Relaxed crystal structures

Cr2SiO4 (Fddd), relaxed in r2SCAN+U:
{"group": "Fddd", "origin": 2, "cell": {"a": 5.686, "b": 9.687, "c": 11.179}, "sites": [["Cr", "16f", 0.125, 0.4827, 0.125], ["Si", "8a", 0.125, 0.125, 0.125], ["O", "32h", 0.0434, 0.2706, 0.4509]]}

CaLaCrTiO6 (Pc), relaxed in r2SCAN+U:
{"group": "Pc", "cell": {"a": 5.449, "b": 5.483, "c": 9.446, "beta": 125.23}, "sites": [["Ca", "2a", 0, 0.2113, 0], ["La", "2a", 0.4877, 0.2764, 0.5009], ["Cr", "2a", 0.7414, 0.2509, 0.2499], ["Ti", "2a", 0.2432, 0.25, 0.7515], ["O", "2a", 0.0602, 0.0304, 0.2857], ["O", "2a", 0.4128, 0.4658, 0.2102], ["O", "2a", 0.4869, 0.0322, 0.7157], ["O", "2a", 0.5663, 0.2625, 0.9985], ["O", "2a", 0.9279, 0.2328, 0.502], ["O", "2a", 0.9963, 0.4611, 0.7896]]}

Sr5Cr5O14 (R-3m), relaxed in r2SCAN+U:
{"group": "R-3m", "cell": {"a": 5.503, "c": 34.543}, "sites": [["Sr", "3a", 0, 0, 0], ["Sr", "6c", 0, 0, 0.1929], ["Sr", "6c", 0, 0, 0.4098], ["Cr", "3b", 0, 0, 0.5], ["Cr", "6c", 0, 0, 0.1015], ["Cr", "6c", 0, 0, 0.2901], ["O", "6c", 0, 0, 0.3389], ["O", "18h", 0.1643, 0.8357, 0.9369], ["O", "18h", 0.1663, 0.8337, 0.133]]}

Sr5Cr5O14 (Cm), relaxed in r2SCAN+U:
{"group": "Cm", "cell": {"a": 9.54, "b": 5.508, "c": 11.923, "beta": 105.57}, "sites": [["Sr", "2a", 0, 0, 0], ["Sr", "2a", 0.1629, 0, 0.5798], ["Sr", "2a", 0.7771, 0, 0.4222], ["Sr", "2a", 0.3842, 0, 0.2294], ["Sr", "2a", 0.5655, 0, 0.7722], ["Cr", "2a", 0.4705, 0, 0.5008], ["Cr", "2a", 0.0753, 0, 0.3053], ["Cr", "2a", 0.8724, 0, 0.6964], ["Cr", "2a", 0.2683, 0, 0.8722], ["Cr", "2a", 0.686, 0, 0.1297], ["O", "2a", 0.2789, 0, 0.0164], ["O", "2a", 0.081, 0, 0.8022], ["O", "4b", 0.335, 0.2563, 0.817], ["O", "2a", 0.5984, 0, 0.9861], ["O", "2a", 0.8759, 0, 0.1764], ["O", "4b", 0.6286, 0.2504, 0.1958], ["O", "2a", 0.2705, 0, 0.4012], ["O", "4b", 0.019, 0.2478, 0.3982], ["O", "2a", 0.6729, 0, 0.603], ["O", "4b", 0.9207, 0.2505, 0.6019]]}

Ba3CrO6 (Cmc21), relaxed in r2SCAN+U:
{"group": "Cmc2_1", "cell": {"a": 10.083, "b": 12.745, "c": 6.285}, "sites": [["Ba", "4a", 0, 0.0964, 0], ["Ba", "8b", 0.2059, 0.4017, 0.0161], ["Cr", "4a", 0, 0.3141, 0.5652], ["O", "4a", 0, 0.3039, 0.3043], ["O", "4a", 0, 0.4383, 0.6435], ["O", "8b", 0.1315, 0.2577, 0.6699], ["O", "8b", 0.1625, 0.0048, 0.26]]}

GaCrO3 (C2/c), relaxed in r2SCAN+U:
{"group": "C2/c", "cell": {"a": 9.476, "b": 8.717, "c": 5.172, "beta": 99.17}, "sites": [["Ga", "8f", 0.1884, 0.0956, 0.3023], ["Cr", "4e", 0, 0.4114, 0.25], ["Cr", "4e", 0, 0.765, 0.25], ["O", "8f", 0.1108, 0.4103, 0.6178], ["O", "8f", 0.1105, 0.2561, 0.1052], ["O", "8f", 0.1315, 0.0841, 0.6268]]}

GaCrO3 (R-3), relaxed in r2SCAN+U:
{"group": "R-3", "cell": {"a": 4.978, "c": 13.566}, "sites": [["Ga", "6c", 0, 0, 0.3568], ["Cr", "6c", 0, 0, 0.1535], ["O", "18f", 0.304, -0.0003, 0.2505]]}
